Relaxed crystal structures

Hg2SeO2F2 (P2/c), relaxed in r2SCAN+D4:
{"group": "P2/c", "cell": {"a": 6.591, "b": 4.741, "c": 7.944, "beta": 92.1}, "sites": [["Hg", "4g", 0.3273, 0.0937, 0.0354], ["Se", "2e", 0, 0.4651, 0.25], ["O", "4g", 0.0299, 0.2365, 0.0887], ["F", "4g", 0.2895, 0.4667, 0.2998]]}

MoOF4 (P21), relaxed in r2SCAN+D4:
{"group": "P2_1", "cell": {"a": 7.7, "b": 4.693, "c": 4.988, "beta": 112.01}, "sites": [["Mo", "2a", 0.2326, 0, 0.0913], ["O", "2a", 0.3906, 0.2071, 1.0413], ["F", "2a", 1.0078, 0.2014, 0.8648], ["F", "2a", 0.377, 0.7275, 0.3383], ["F", "2a", 0.1785, 0.7496, 0.7879], ["F", "2a", 0.2002, 0.1712, 0.4012]]}

Hg2TaOF5 (P1), relaxed in r2SCAN+D4:
{"group": "P1", "cell": {"a": 5.949, "b": 5.215, "c": 5.162, "alpha": 99.04, "beta": 80.24, "gamma": 81.59}, "sites": [["Ta", "1a", 0, 0, 0], ["O", "1a", 0.0544, 0.2901, 0.2067], ["F", "1a", 0.9404, 0.6538, 0.7656], ["F", "1a", 0.1765, 0.0353, 0.6641], ["F", "1a", 0.2641, 0.7624, 0.0441], ["F", "1a", 0.8054, 0.8878, 0.2813], ["F", "1a", 0.7226, 0.1607, 0.9006], ["Hg", "1a", 0.3254, 0.41, 0.3798], ["Hg", "1a", 0.6615, 0.5408, 0.5742]]}

HgSO3F (P-1), relaxed in r2SCAN+D4:
{"group": "P-1", "cell": {"a": 7.388, "b": 7.28, "c": 5.13, "alpha": 132.74, "beta": 73.16, "gamma": 114.31}, "sites": [["Hg", "2i", 0.1227, 0.1333, 0.9122], ["S", "2i", 0.3225, 0.655, 0.9626], ["O", "2i", 0.311, 0.3838, 0.7761], ["O", "2i", 0.5201, 0.8324, 0.0521], ["O", "2i", 0.1687, 0.7455, 0.227], ["F", "2i", 0.2641, 0.6207, 0.6535]]}

Hg2SO3F2 (Pm), relaxed in r2SCAN+D4:
{"group": "Pm", "cell": {"a": 4.482, "b": 5.633, "c": 5.983, "beta": 107.59}, "sites": [["Hg", "1a", 0, 0, 0], ["Hg", "1a", 0.2263, 0, 0.442], ["S", "1b", 0.5223, 0.5, 0.782], ["O", "1b", 0.8203, 0.5, 0.9603], ["O", "2c", 0.3414, 0.2831, 0.7682], ["F", "1a", 0.795, 0, 0.6321], ["F", "1b", 0.6, 0.5, 0.5402]]}

Hg2SO3F2 (P21/m), relaxed in r2SCAN+D4:
{"group": "P2_1/m", "cell": {"a": 5.325, "b": 12.061, "c": 4.784, "beta": 93.96}, "sites": [["Hg", "4f", 0.0793, 0.0967, -0.0402], ["F", "2e", 0.1953, 0.25, -0.21], ["S", "2e", 0.6125, 0.25, 0.3358], ["O", "2e", -0.1342, 0.25, 0.2371], ["O", "4f", 0.4772, 0.1477, 0.2854], ["F", "2e", 0.673, 0.25, 0.6669]]}

Hg2NbOF5 (P1), relaxed in r2SCAN+D4:
{"group": "P1", "cell": {"a": 5.924, "b": 5.183, "c": 5.177, "alpha": 98.49, "beta": 79.91, "gamma": 81.36}, "sites": [["Nb", "1a", 0.001, 0.003, 0.002], ["O", "1a", 0.0605, 0.288, 0.2008], ["F", "1a", 0.9402, 0.6493, 0.769], ["F", "1a", 0.1742, 0.0356, 0.6614], ["F", "1a", 0.2679, 0.7597, 0.0417], ["F", "1a", 0.8078, 0.8879, 0.2852], ["F", "1a", 0.7184, 0.1616, 0.9064], ["Hg", "1a", 0.3267, 0.4145, 0.3837], ["Hg", "1a", 0.6578, 0.5462, 0.587]]}

Hg2AsOF5 (Pm), relaxed in r2SCAN+D4:
{"group": "Pm", "cell": {"a": 4.924, "b": 6.458, "c": 4.966, "beta": 102.24}, "sites": [["Hg", "2c", 0, 0.3045, 0], ["As", "1a", 0.4217, 0, 0.4254], ["O", "1a", 0.1473, 0, 0.1372], ["F", "1a", 0.7, 0, 0.7189], ["F", "2c", 0.2677, 0.1947, 0.591], ["F", "2c", 0.6022, 0.1946, 0.288]]}

Hg3TaOF5 (P1), relaxed in r2SCAN+D4:
{"group": "P1", "cell": {"a": 6.646, "b": 5.297, "c": 5.663, "alpha": 100.35, "beta": 66.62, "gamma": 90.36}, "sites": [["Ta", "1a", 0, 0, 0], ["O", "1a", 0.2561, 0.0891, -0.2342], ["F", "1a", 1.0204, 0.6489, 0.8251], ["F", "1a", -0.1818, 1.0909, 0.8292], ["F", "1a", 0.1187, 0.8867, 1.2268], ["F", "1a", 0.7014, 0.8969, 0.2674], ["F", "1a", 0.9129, 0.3265, 1.236], ["Hg", "1a", 0.4752, 0.4915, 0.0305], ["Hg", "1a", 0.3433, 0.2795, 0.4364], ["Hg", "1a", 0.6161, 0.707, 0.6223]]}

Hg2TaOF5 (Amm2), relaxed in r2SCAN+D4:
{"group": "Amm2", "cell": {"a": 6.339, "b": 7.945, "c": 6.632}, "sites": [["Hg", "4c", 0.3004, 0, 0], ["Ta", "2a", 0, 0, 0.4513], ["O", "2a", 0, 0, 0.1708], ["F", "2a", 0, 0, 0.7588], ["F", "8f", 0.2144, 0.1685, 0.4773]]}

Hg2TaOF5 (P-1), relaxed in r2SCAN+D4:
{"group": "P-1", "cell": {"a": 5.942, "b": 6.728, "c": 7.874, "alpha": 90.37, "beta": 88.85, "gamma": 76.02}, "sites": [["Ta", "2i", 0.002, 0.7799, 0.2481], ["O", "2i", 0.0594, 0.0271, 0.2014], ["F", "2i", 0.9447, 0.4891, 0.3039], ["F", "2i", 0.176, 0.628, 0.0609], ["F", "2i", 0.2635, 0.6838, 0.3907], ["F", "2i", 0.807, 0.8662, 0.4449], ["F", "2i", 0.7211, 0.8091, 0.1224], ["Hg", "2i", 0.329, 0.1767, 0.2271], ["Hg", "2i", 0.6643, 0.3405, 0.2611]]}

Hg2TaOF5 (P-1), relaxed in r2SCAN+D4:
{"group": "P-1", "cell": {"a": 11.926, "b": 5.216, "c": 5.145, "alpha": 99.11, "beta": 80.27, "gamma": 81.7}, "sites": [["Ta", "2i", 0.2513, 0.5303, 0.5238], ["O", "2i", 0.2766, 0.8215, 0.734], ["F", "2i", 0.2217, 0.1836, 0.2884], ["F", "2i", 0.3399, 0.5659, 0.1885], ["F", "2i", 0.383, 0.2947, 0.5688], ["F", "2i", 0.1535, 0.4166, 0.8046], ["F", "2i", 0.1137, 0.6902, 0.4206], ["Hg", "2i", 0.4159, 0.9373, 0.9021], ["Hg", "2i", 0.0861, 0.0652, 0.089]]}
